Relaxed structures from a DFT study of randomly placed interstitial N atoms in Cu (Fm-3m); 2.9 per 100 lattice sites

They can include metastable forms, forms that only their symmetry keeps from distorting, and reference structures, such as a clean host or a free molecule. Many lattices were held, and may come from another functional. Learned potentials proposed many of the starting structures, and made any amorphous part.

A periodic cell (208 Cu and 6 N atoms), relaxed in PBEsol with the lattice free:
214
Lattice="3.5856 -8.9829 9.0041 3.5807 -7.1869 -10.8037 12.5705 5.4027 0.0044" pbc="T T T"
Cu 16.128 -1.809 -10.772
Cu 5.379 -7.198 -8.995
Cu 10.77 -5.502 -9.001
Cu 7.179 -5.407 -8.988
Cu 8.856 -3.591 -8.987
N 10.762 -3.586 -9.001
Cu 12.668 -3.578 -9.007
Cu 16.131 -3.581 -8.995
Cu 14.362 -1.765 -8.997
Cu 5.357 -8.962 -7.247
Cu 8.999 -8.96 -7.226
Cu 3.582 -7.164 -7.219
Cu 7.182 -7.181 -7.216
Cu 10.775 -7.199 -7.194
Cu 5.39 -5.388 -7.21
Cu 8.955 -5.414 -7.178
Cu 12.577 -5.413 -7.187
Cu 16.12 -5.402 -7.241
Cu 7.173 -3.599 -7.179
Cu 14.349 -3.585 -7.213
Cu 12.568 -1.77 -7.194
Cu 14.366 0.028 -7.211
Cu 10.756 -3.594 -7.089
Cu 16.138 -3.574 -5.523
Cu 12.541 0.023 -5.502
Cu 5.258 -10.826 -5.445
N 7.17 -10.781 -5.396
Cu 9.089 -10.752 -5.413
Cu 10.79 -8.955 -5.401
Cu 7.19 -8.865 -5.406
Cu 8.99 -7.171 -5.398
Cu 12.563 -7.185 -5.4
Cu 16.115 -7.219 -5.419
Cu 5.401 -7.141 -5.427
Cu 3.606 -5.368 -5.422
Cu 7.182 -5.388 -5.397
Cu 10.765 -5.404 -5.389
Cu 14.337 -5.419 -5.425
Cu 5.403 -3.599 -5.405
Cu 8.958 -3.601 -5.38
Cu 12.556 -3.604 -5.402
Cu 7.178 -1.803 -5.391
Cu 10.725 -1.797 -5.404
Cu 14.356 -1.772 -5.442
Cu 9.014 -12.471 -3.572
Cu 10.795 -10.744 -3.595
Cu 14.344 -10.745 -3.614
Cu 12.56 -8.96 -3.6
Cu 16.128 -8.975 -3.602
Cu 5.498 -8.932 -3.552
Cu 9 -8.946 -3.576
Cu 10.767 -7.176 -3.598
Cu 14.334 -7.199 -3.597
Cu 17.908 -7.222 -3.573
Cu 3.597 -7.074 -3.594
Cu 7.209 -7.14 -3.586
Cu 16.126 -5.502 -3.587
Cu 5.398 -5.363 -3.593
Cu 8.983 -5.381 -3.594
Cu 12.544 -5.404 -3.597
Cu 3.621 -3.586 -3.594
Cu 7.18 -3.6 -3.596
Cu 10.755 -3.608 -3.602
Cu 14.255 -3.611 -3.591
N 16.167 -3.586 -3.616
Cu 12.54 -1.89 -3.587
Cu 5.413 -1.809 -3.593
Cu 8.951 -1.81 -3.596
Cu 7.19 -0.005 -3.599
Cu 10.633 0.015 -3.594
N 12.547 0.013 -3.589
Cu 14.459 0.054 -3.587
Cu 12.547 1.925 -3.593
Cu 7.184 -10.777 -3.482
Cu 14.349 -12.555 -1.908
Cu 7.163 -12.578 -1.76
Cu 10.785 -12.551 -1.784
Cu 5.383 -10.815 -1.768
Cu 8.998 -10.754 -1.77
Cu 12.537 -10.735 -1.817
Cu 16.149 -10.737 -1.811
Cu 7.22 -8.955 -1.774
Cu 10.768 -8.957 -1.792
Cu 14.338 -8.957 -1.798
Cu 17.929 -8.981 -1.773
Cu 8.989 -7.163 -1.793
Cu 12.542 -7.178 -1.799
Cu 16.133 -7.203 -1.778
Cu 5.415 -7.131 -1.771
Cu 3.603 -5.355 -1.77
Cu 7.195 -5.365 -1.795
Cu 10.761 -5.386 -1.798
Cu 14.315 -5.421 -1.77
Cu 1.81 -3.556 -1.758
Cu 5.404 -3.586 -1.787
Cu 8.98 -3.595 -1.803
Cu 12.535 -3.606 -1.78
Cu 3.62 -1.82 -1.788
Cu 7.191 -1.81 -1.799
Cu 10.731 -1.811 -1.777
Cu 5.421 -0.025 -1.802
Cu 8.946 0.001 -1.79
Cu 10.733 1.834 -1.777
Cu 12.545 3.609 -1.781
Cu 8.969 -14.379 -1.68
Cu 16.123 -3.585 -1.694
Cu 14.345 -1.776 -1.743
Cu 12.547 0.027 -1.672
Cu 5.401 -8.976 -0.101
Cu 7.173 -14.374 0.016
Cu 8.993 -12.572 0.024
Cu 7.22 -10.797 -0.011
Cu 10.758 -10.757 0.013
Cu 14.326 -10.655 0.008
Cu 9.003 -8.961 0.005
Cu 16.138 -8.961 0.016
Cu 12.526 -8.95 0.008
Cu 10.763 -7.163 0.005
Cu 14.324 -7.189 0.01
Cu 17.943 -7.197 0.005
Cu 3.567 -7.15 -0.002
Cu 7.226 -7.142 -0.008
Cu 5.402 -5.354 0.002
Cu 8.989 -5.366 0.004
Cu 12.539 -5.391 0.006
Cu 16.115 -5.418 -0.005
Cu 3.597 -3.585 0.016
Cu 7.201 -3.579 -0.001
Cu 10.767 -3.592 0.005
Cu 14.313 -3.593 0.013
Cu 1.785 -1.804 0.022
Cu 5.404 -1.806 -0.001
Cu 8.977 -1.802 0.001
Cu 12.54 -1.798 0.016
Cu 3.622 -0.032 0.017
Cu 7.186 -0.025 -0.005
Cu 10.745 0.001 0.015
Cu 14.357 0.026 0.025
Cu 5.391 1.772 -0.006
Cu 8.978 1.781 -0.02
Cu 12.551 1.821 0.026
Cu 10.77 3.61 -0.002
Cu 7.2 -12.585 1.796
Cu 5.387 -10.891 1.785
Cu 8.997 -10.787 1.808
Cu 12.516 -10.748 1.831
N 5.386 -8.978 1.806
Cu 7.307 -8.976 1.801
Cu 10.754 -8.966 1.81
Cu 14.316 -8.952 1.806
Cu 9.004 -7.157 1.806
Cu 12.527 -7.169 1.808
Cu 16.126 -7.175 1.793
Cu 5.4 -7.067 1.788
Cu 3.576 -5.377 1.786
Cu 7.216 -5.356 1.797
Cu 10.768 -5.37 1.803
Cu 14.314 -5.396 1.799
Cu 1.773 -3.592 1.785
Cu 5.409 -3.583 1.785
Cu 8.987 -3.576 1.799
Cu 12.546 -3.591 1.804
Cu 16.039 -3.597 1.789
Cu 3.597 -1.793 1.785
Cu 7.195 -1.795 1.797
Cu 10.765 -1.799 1.799
Cu 14.331 -1.786 1.792
Cu 5.389 -0.017 1.8
Cu 8.983 -0.02 1.799
Cu 12.545 0.001 1.784
Cu 10.765 1.789 1.793
Cu 3.588 -3.578 3.486
Cu 5.4 -12.561 3.587
Cu 7.223 -10.811 3.622
Cu 9.007 -8.983 3.614
Cu 12.524 -8.968 3.601
Cu 3.555 -7.201 3.581
Cu 7.232 -7.162 3.609
Cu 10.766 -7.167 3.607
Cu 14.303 -7.149 3.586
Cu 5.417 -5.378 3.571
Cu 8.999 -5.369 3.597
Cu 12.533 -5.373 3.61
Cu 16.119 -5.389 3.604
Cu 7.213 -3.569 3.586
Cu 10.762 -3.582 3.601
Cu 14.32 -3.592 3.592
Cu 8.987 -1.789 3.598
Cu 12.539 -1.798 3.589
Cu 10.765 -0.009 3.583
Cu 14.317 -0.026 3.555
Cu 5.403 -9.019 3.704
Cu 5.4 -7.184 5.301
Cu 5.399 -10.801 5.413
Cu 7.229 -9.014 5.399
Cu 9.009 -7.187 5.392
Cu 12.525 -7.162 5.407
Cu 3.543 -5.502 5.361
Cu 7.236 -5.364 5.374
Cu 10.758 -5.365 5.406
Cu 14.319 -5.361 5.403
Cu 8.98 -3.567 5.398
Cu 12.539 -3.577 5.394
Cu 16.12 -3.616 5.393
Cu 10.757 -1.791 5.394
Cu 14.322 -1.823 5.385
Cu 5.393 -9.106 7.209
Cu 3.474 -7.221 7.213
N 5.392 -7.191 7.218
Cu 7.308 -7.19 7.195
Cu 10.756 -7.188 7.193
Cu 8.988 -5.364 7.19
Cu 12.548 -5.371 7.189
Cu 14.324 -3.591 7.21

A periodic cell (208 Cu and 6 N atoms), relaxed in PBEsol with the lattice free:
214
Lattice="3.5829 -7.2054 -10.7826 -10.7779 3.5983 -7.195 7.181 10.8042 -3.5865" pbc="T T T"
N -1.794 5.372 -19.768
Cu 0.125 5.387 -19.761
Cu -3.601 1.754 -19.739
Cu -1.778 3.457 -19.747
Cu -5.367 -1.789 -17.961
Cu -3.599 -0.006 -17.957
Cu 1.802 5.392 -17.956
Cu 5.326 5.412 -17.986
Cu -1.794 1.763 -17.941
Cu -3.619 3.557 -17.938
Cu 0.019 3.561 -17.938
Cu -1.796 5.388 -17.851
Cu 0.027 7.212 -17.94
Cu -5.373 -3.589 -16.173
Cu -7.159 -1.787 -16.162
Cu -3.604 -1.792 -16.168
Cu -5.391 0.003 -16.164
Cu -1.814 -0.008 -16.168
Cu -3.603 1.787 -16.168
Cu -0.003 1.782 -16.166
Cu 3.552 1.794 -16.184
Cu -1.805 3.577 -16.163
Cu 1.783 3.59 -16.176
Cu 5.333 3.599 -16.2
Cu -3.609 5.384 -16.154
Cu 0.003 5.391 -16.161
Cu 3.556 5.401 -16.188
Cu -1.79 7.203 -16.157
Cu 1.782 7.196 -16.176
Cu -0.005 9.003 -16.178
Cu 5.344 5.416 -14.475
Cu -3.62 -3.593 -14.389
Cu -0.049 -3.57 -14.417
Cu -5.398 -1.797 -14.383
Cu -1.821 -1.799 -14.394
Cu 1.776 -1.791 -14.402
Cu -7.174 0.007 -14.375
Cu -3.616 0.003 -14.386
Cu -0.013 -0.012 -14.402
Cu 3.565 -0.016 -14.382
Cu -5.401 1.808 -14.388
Cu -1.819 1.795 -14.401
Cu 1.789 1.781 -14.389
Cu 5.33 1.792 -14.378
Cu -3.607 3.597 -14.389
Cu -0.01 3.594 -14.397
Cu 3.542 3.576 -14.4
Cu 7.149 3.591 -14.398
Cu -5.385 5.39 -14.38
Cu -1.799 5.395 -14.396
Cu 1.764 5.397 -14.39
Cu -3.581 7.187 -14.38
Cu -0.011 7.196 -14.381
Cu 3.537 7.22 -14.399
Cu -1.784 8.991 -14.383
Cu 1.745 8.987 -14.399
Cu -0.016 1.788 -12.693
Cu -0.118 -5.387 -12.625
N 1.798 -5.376 -12.601
Cu -1.839 -3.585 -12.612
Cu 1.795 -3.472 -12.597
Cu -3.622 -1.806 -12.61
Cu -0.028 -1.794 -12.608
Cu 3.599 -1.792 -12.581
Cu -8.958 -0.001 -12.586
Cu -5.416 0.003 -12.606
Cu -1.831 -0.018 -12.629
Cu 1.808 -0.04 -12.601
Cu 5.355 -0.024 -12.551
Cu -7.175 1.808 -12.59
Cu -3.633 1.819 -12.62
Cu 3.577 1.765 -12.579
Cu 5.356 3.488 -12.564
Cu -5.401 3.619 -12.596
Cu -1.831 3.63 -12.624
Cu 1.787 3.598 -12.597
Cu 8.999 3.684 -12.553
Cu -3.599 5.4 -12.598
Cu -0.014 5.404 -12.601
Cu 3.455 5.407 -12.57
N 5.368 5.386 -12.566
Cu -5.367 7.18 -12.598
Cu -1.797 7.185 -12.596
Cu 1.747 7.2 -12.573
Cu 5.381 7.304 -12.554
Cu 3.542 8.915 -12.561
Cu -3.555 8.972 -12.595
Cu -0.035 8.983 -12.58
Cu -1.779 10.795 -12.59
Cu 7.075 1.775 -12.55
Cu 7.273 5.426 -12.549
Cu -3.63 0 -10.902
Cu 3.628 -3.571 -10.76
Cu -0.007 -3.549 -10.79
Cu -1.813 -1.819 -10.814
Cu 1.812 -1.805 -10.767
Cu 5.386 -1.809 -10.765
Cu 0.003 -0.116 -10.785
Cu -7.2 -0.001 -10.803
Cu 3.595 -0.03 -10.759
Cu -8.952 1.806 -10.806
Cu -5.422 1.835 -10.813
Cu -1.929 1.848 -10.823
N -0.022 1.797 -10.773
Cu 1.895 1.778 -10.771
Cu -7.173 3.621 -10.796
Cu -3.632 3.647 -10.8
Cu -0.026 3.71 -10.777
Cu -5.397 5.419 -10.79
Cu -1.816 5.415 -10.789
Cu 1.765 5.409 -10.765
Cu -3.586 7.18 -10.794
Cu -0.029 7.184 -10.783
Cu -5.348 8.945 -10.776
Cu -1.795 8.969 -10.784
Cu 1.737 8.978 -10.75
Cu -3.528 10.76 -10.801
Cu -0.034 10.794 -10.772
Cu -1.764 12.603 -10.793
Cu 1.819 -5.376 -10.696
Cu 5.357 1.775 -10.743
Cu 3.568 3.587 -10.747
Cu 7.178 3.591 -10.713
Cu 5.388 5.398 -10.651
Cu 9.002 5.414 -10.748
Cu 3.553 7.211 -10.735
Cu 7.212 7.226 -10.731
Cu 1.823 -3.585 -8.959
Cu 0.032 -1.815 -8.957
Cu 3.595 -1.802 -8.969
Cu -5.521 -0.004 -8.988
N -3.602 0.032 -8.993
Cu 5.383 -0.012 -8.972
Cu -7.198 1.816 -9.001
Cu 3.599 1.786 -8.96
Cu -3.637 1.94 -8.969
Cu -8.94 3.604 -9.007
Cu -5.426 3.64 -8.986
Cu 1.803 3.612 -8.956
Cu 5.385 3.581 -8.953
Cu -1.83 3.65 -8.952
Cu -7.189 5.42 -8.989
Cu -3.612 5.413 -8.983
Cu -0.022 5.415 -8.971
Cu 3.574 5.387 -8.971
Cu 7.21 5.4 -8.962
Cu -5.386 7.193 -8.976
Cu -1.814 7.186 -8.98
Cu 1.762 7.194 -8.984
Cu 5.4 7.205 -8.961
Cu -3.571 8.964 -8.979
Cu -0.032 8.981 -8.983
Cu 3.573 9.002 -8.977
Cu -1.785 10.774 -8.98
Cu 1.742 10.809 -8.976
Cu -0.03 12.606 -8.977
Cu -1.699 -0.038 -8.93
Cu 1.817 -0.026 -8.946
Cu 0.002 1.809 -8.856
Cu 3.576 7.197 -7.29
Cu 1.82 -1.802 -7.165
Cu 3.598 0.005 -7.18
Cu -5.447 1.832 -7.169
Cu 1.815 1.8 -7.167
Cu -10.694 3.609 -7.203
Cu -7.19 3.621 -7.188
Cu -3.627 3.636 -7.173
Cu -0.009 3.616 -7.17
Cu 3.597 3.577 -7.191
Cu -5.407 5.419 -7.182
Cu -1.812 5.412 -7.183
Cu 1.762 5.378 -7.2
Cu 5.424 5.373 -7.211
Cu -3.598 7.189 -7.178
Cu -0.03 7.197 -7.195
Cu 7.233 7.193 -7.2
Cu -1.808 8.984 -7.185
Cu 1.745 9.017 -7.217
Cu 5.42 9.006 -7.214
Cu -0.028 10.793 -7.191
Cu 3.55 10.804 -7.236
Cu -1.78 -1.815 -7.141
Cu -3.629 0.006 -7.075
Cu 0.029 -0.013 -7.146
Cu -1.801 1.828 -7.136
Cu 0.027 -1.799 -5.38
Cu -1.791 -0.008 -5.391
Cu 1.828 0.007 -5.39
Cu -3.635 1.825 -5.395
Cu 0.018 1.804 -5.409
Cu 3.604 1.811 -5.391
Cu -5.42 3.617 -5.396
Cu -1.814 3.63 -5.407
Cu 1.794 3.589 -5.393
Cu 3.602 5.273 -5.403
Cu -3.609 5.413 -5.4
Cu -0.02 5.397 -5.396
Cu -1.802 7.197 -5.399
Cu 1.685 7.196 -5.401
N 3.608 7.183 -5.374
Cu 5.524 7.174 -5.412
Cu 7.248 9 -5.416
Cu 3.56 9.097 -5.426
Cu 5.422 10.724 -5.432
Cu -1.797 1.818 -3.729
Cu 5.444 9.014 -3.697
Cu 0.05 -0.006 -3.635
Cu 1.823 1.806 -3.613
Cu 0.021 3.622 -3.628
Cu 3.602 3.589 -3.587
Cu 1.777 5.375 -3.573
Cu 3.568 7.14 -3.478
Cu 0.132 1.811 -1.805
Cu 1.819 3.61 -1.794

A periodic cell (208 Cu and 6 N atoms), relaxed in PBEsol with the lattice free:
214
Lattice="0.0074 7.1874 10.7917 0.0114 -10.7795 7.1934 14.423 -0.006 0.0137" pbc="T T T"
Cu 0.015 -1.817 1.768
Cu 3.625 -1.809 1.797
Cu 7.2 -1.816 1.799
Cu 10.809 -1.816 1.796
Cu 1.85 -0.016 1.762
Cu 5.418 -0.018 1.78
Cu 8.983 -0.007 1.792
Cu 12.593 -0.024 1.763
Cu 10.78 -0.043 3.536
N 0.074 1.801 3.531
Cu 8.953 1.8 3.534
Cu 12.505 1.802 3.474
Cu 0.012 -3.593 3.569
Cu 3.621 -3.608 3.588
Cu 7.213 -3.617 3.581
Cu 10.818 -3.616 3.573
Cu 1.834 -1.822 3.57
Cu 5.413 -1.824 3.583
Cu 8.998 -1.836 3.562
Cu 12.623 -1.833 3.569
Cu 0.037 -0.119 3.555
Cu 3.65 -0.037 3.583
Cu 7.176 -0.02 3.56
Cu 1.977 1.778 3.592
Cu 5.405 1.784 3.573
Cu 8.968 -0.045 5.264
Cu 7.147 1.787 5.347
Cu 10.674 1.791 5.303
Cu 1.819 -7.182 5.367
Cu 5.432 -7.18 5.384
Cu 9.015 -7.175 5.391
Cu 12.604 -7.172 5.395
Cu 3.63 -5.39 5.366
Cu 7.223 -5.397 5.378
Cu 10.813 -5.386 5.38
Cu 14.419 -5.381 5.368
Cu 1.818 -3.588 5.362
Cu 5.417 -3.614 5.377
Cu 9.013 -3.626 5.364
Cu 12.625 -3.6 5.379
Cu 10.826 -1.854 5.356
Cu 0.03 -1.822 5.381
Cu 3.627 -1.821 5.378
Cu 7.183 -1.845 5.359
Cu 12.626 -0.131 5.398
Cu 1.868 -0.048 5.409
Cu 5.4 -0.029 5.38
Cu 3.652 1.774 5.409
Cu 1.905 3.592 5.422
Cu 0.143 1.777 5.507
N 12.563 1.785 5.481
Cu 1.844 -8.995 7.145
Cu 3.658 -7.2 7.145
Cu 14.407 -7.175 7.142
Cu 1.819 -5.381 7.058
Cu 7.214 -10.777 7.204
Cu 10.798 -10.771 7.215
Cu 5.436 -8.98 7.175
Cu 8.996 -8.967 7.197
Cu 12.596 -8.966 7.181
Cu 7.222 -7.168 7.18
Cu 10.79 -7.161 7.181
Cu 5.431 -5.387 7.166
Cu 9.011 -5.377 7.187
Cu 12.605 -5.372 7.167
Cu 3.635 -3.578 7.163
Cu 7.204 -3.617 7.181
Cu 10.824 -3.61 7.183
Cu 14.423 -3.582 7.174
Cu 9.008 -1.946 7.18
Cu 1.828 -1.796 7.186
Cu 5.404 -1.827 7.19
Cu 12.652 -1.84 7.209
Cu 0.047 -0.04 7.234
Cu 3.64 -0.03 7.205
Cu 7.084 -0.028 7.201
N 9.017 -0.048 7.194
Cu 1.889 1.754 7.244
Cu 5.381 1.776 7.214
Cu 8.987 1.793 7.213
Cu 3.66 3.579 7.226
Cu 7.059 3.603 7.218
N 8.983 3.635 7.213
Cu 10.937 -0.062 7.254
Cu 0.09 3.488 7.281
Cu 10.906 3.619 7.29
Cu 12.658 1.776 7.38
Cu 14.427 -8.978 8.844
Cu 10.772 -8.969 8.949
Cu 1.881 -7.296 8.934
Cu 12.571 -7.15 8.944
Cu 3.678 -9.008 8.957
Cu 7.2 -8.979 8.966
Cu 5.44 -7.186 8.965
Cu 8.989 -7.157 8.973
N 1.813 -5.392 8.972
Cu 3.738 -5.376 8.982
Cu 7.203 -5.375 8.98
Cu 10.807 -5.363 8.981
Cu 14.315 -5.364 8.975
Cu 5.43 -3.58 8.991
Cu 9.008 -3.606 8.999
Cu 12.61 -3.579 8.998
Cu 1.825 -3.476 8.997
Cu 0.014 -1.793 9.008
Cu 3.634 -1.791 9.007
Cu 7.197 -1.822 9.021
Cu 10.835 -1.835 9.034
Cu 1.84 -0.031 9.021
Cu 5.401 -0.017 9.026
Cu 3.63 1.767 9.035
Cu 5.394 3.585 9.042
Cu 3.644 5.393 9.026
Cu 7.181 5.413 9.039
Cu 9.014 -0.019 9.128
Cu 12.656 -0.043 9.066
Cu 0.061 1.754 9.055
Cu 7.161 1.784 9.065
Cu 10.851 1.776 9.108
Cu 1.878 3.563 9.053
Cu 9.002 3.597 9.145
Cu 12.639 3.577 9.094
Cu 0.025 5.379 9.135
Cu 10.821 5.421 9.065
Cu 10.766 -7.137 10.736
Cu 3.689 -7.187 10.794
Cu 7.187 -7.174 10.759
Cu 14.425 -7.084 10.796
Cu 5.44 -5.368 10.793
Cu 8.991 -5.356 10.775
Cu 12.589 -5.35 10.787
Cu 3.655 -3.555 10.819
Cu 7.215 -3.576 10.799
Cu 10.8 -3.579 10.803
Cu 14.421 -3.559 10.819
Cu 1.825 -1.782 10.823
Cu 5.422 -1.791 10.813
Cu 9.013 -1.809 10.823
Cu 12.63 -1.808 10.825
Cu 0.029 -0.015 10.824
Cu 3.623 -0.011 10.824
Cu 7.205 -0.012 10.831
Cu 10.833 -0.028 10.843
Cu 1.835 1.768 10.824
Cu 5.407 1.781 10.833
Cu 12.653 1.769 10.835
Cu 0.041 3.562 10.828
Cu 3.627 3.578 10.826
Cu 7.197 3.584 10.835
Cu 10.826 3.587 10.843
Cu 1.844 5.385 10.818
Cu 5.417 5.381 10.81
Cu 9.003 5.401 10.832
Cu 12.623 5.381 10.831
Cu 1.864 -5.362 10.889
Cu 9.012 1.776 10.853
Cu 8.966 -7.152 12.477
Cu 14.433 -5.36 12.526
Cu 5.414 -7.18 12.584
Cu 12.563 -7.079 12.592
Cu 3.67 -5.367 12.602
Cu 7.182 -5.348 12.582
Cu 10.799 -5.329 12.584
Cu 1.85 -3.55 12.604
Cu 5.429 -3.565 12.606
Cu 9 -3.56 12.601
Cu 12.602 -3.556 12.601
Cu 0.014 -1.78 12.603
Cu 3.63 -1.78 12.614
Cu 7.216 -1.787 12.608
Cu 10.82 -1.796 12.616
Cu 1.822 0.001 12.619
Cu 5.42 -0.003 12.611
Cu 9.021 -0.016 12.609
Cu 12.635 -0.008 12.612
Cu 0.022 1.782 12.608
Cu 3.622 1.784 12.613
Cu 7.214 1.782 12.61
Cu 10.834 1.778 12.602
Cu 1.831 3.572 12.601
Cu 5.416 3.578 12.602
Cu 9.017 3.577 12.593
Cu 12.637 3.568 12.594
N 0.051 -5.389 14.42
Cu 1.971 -5.379 14.41
Cu 5.403 -5.36 14.412
Cu 12.546 -5.337 14.432
Cu 9 -5.244 14.415
Cu 3.653 -3.561 14.407
Cu 7.203 -3.561 14.41
Cu 10.81 -3.553 14.422
Cu 0.015 -3.469 14.413
Cu 1.831 -1.774 14.403
Cu 5.433 -1.779 14.401
Cu 9.016 -1.788 14.405
Cu 12.616 -1.777 14.418
Cu 3.63 0.004 14.395
Cu 7.23 -0.003 14.39
Cu 10.822 -0.002 14.393
Cu 14.43 -0.01 14.409
Cu 1.819 1.793 14.389
Cu 5.429 1.787 14.386
Cu 9.027 1.785 14.372
Cu 12.63 1.793 14.39
Cu 1.858 -3.576 16.206
Cu 5.435 -3.576 16.203
Cu 9.01 -3.564 16.224
Cu 12.606 -3.559 16.24
Cu 3.643 -1.786 16.177
Cu 7.227 -1.777 16.195
Cu 10.808 -1.775 16.208
Cu 14.436 -1.78 16.216
Cu 0.025 -3.592 17.974
Cu 3.651 -3.596 17.976
